Computed properties of Hf2FeCo3Ni3 (P1)

This crystal was derived from Hf2FeCo6 (C2/m; itself a constructed crystal) by replacing 50% of the Co by Ni in an ordered pattern.

r2SCAN: meta-GGA DFT (VASP), gave the structure
PBEsol: plane-wave DFT (VASP), relaxed for itself
MACE-MPA-0: machine-learned potential, relaxed for itself

Computing times, on virtual CPUs of a shared Intel Xeon server
Method | k-points | One run
r2SCAN (VASP) | 8×8×5 | not given
r2SCAN (GPAW) | 8×8×5 | 71 min on 8 CPUs
PBEsol (VASP) | 8×8×5 | not given
OFR2 (VASP) | 8×8×5 | not given
MACE-MPA-0 | n/a | under 1 s on 1 CPU
One run is the wall time to compute the 9-atom cell from scratch, at fixed geometry with those k-points, plus any analysis of its bands, orbitals and charges, which differs between methods.

r2SCAN tends to overstate a metal's moments. The spins were started parallel, and another order may lie lower.

data_Hf2FeCo3Ni3
_symmetry_space_group_name_H-M 'P1'
_symmetry_Int_Tables_number 1
_cell_length_a 4.67
_cell_length_b 4.711
_cell_length_c 6.225
_cell_angle_alpha 98.05
_cell_angle_beta 97.94
_cell_angle_gamma 119.19
loop_
_atom_site_label
_atom_site_fract_x
_atom_site_fract_y
_atom_site_fract_z
Fe1 0.9992 0.0036 0.9997
Co1 0.5035 0 0.0021
Ni1 0.0025 0.5032 0.9978
Co2 0.703 0.0408 0.6492
Ni2 0.2856 0.955 0.3439
Co3 0.9615 0.289 0.3507
Ni3 0.0415 0.7126 0.6569
Hf1 0.604 0.5979 0.2697
Hf2 0.3991 0.3979 0.73

Formation energy (eV/atom): r2SCAN gives −0.284, PBEsol gives −0.338, MACE-MPA-0 gives −0.311
Spin moment per atom (μB): r2SCAN gives 0.80, PBEsol gives 0.53
Volume per atom (Å³): r2SCAN gives 12.78, PBEsol gives 12.30, MACE-MPA-0 gives 13.05
Bulk modulus (GPa): MACE-MPA-0 gives 174

It has no band gap in r2SCAN, and the states at the Fermi level are mainly Co d and Ni d.

At 0 K, MACE-MPA-0 finds no imaginary vibration in a supercell of 72 atoms. Its r2SCAN energy of mixing from Hf2FeCo6 and Hf2FeNi6 in the C2/m structure is +19 meV/atom.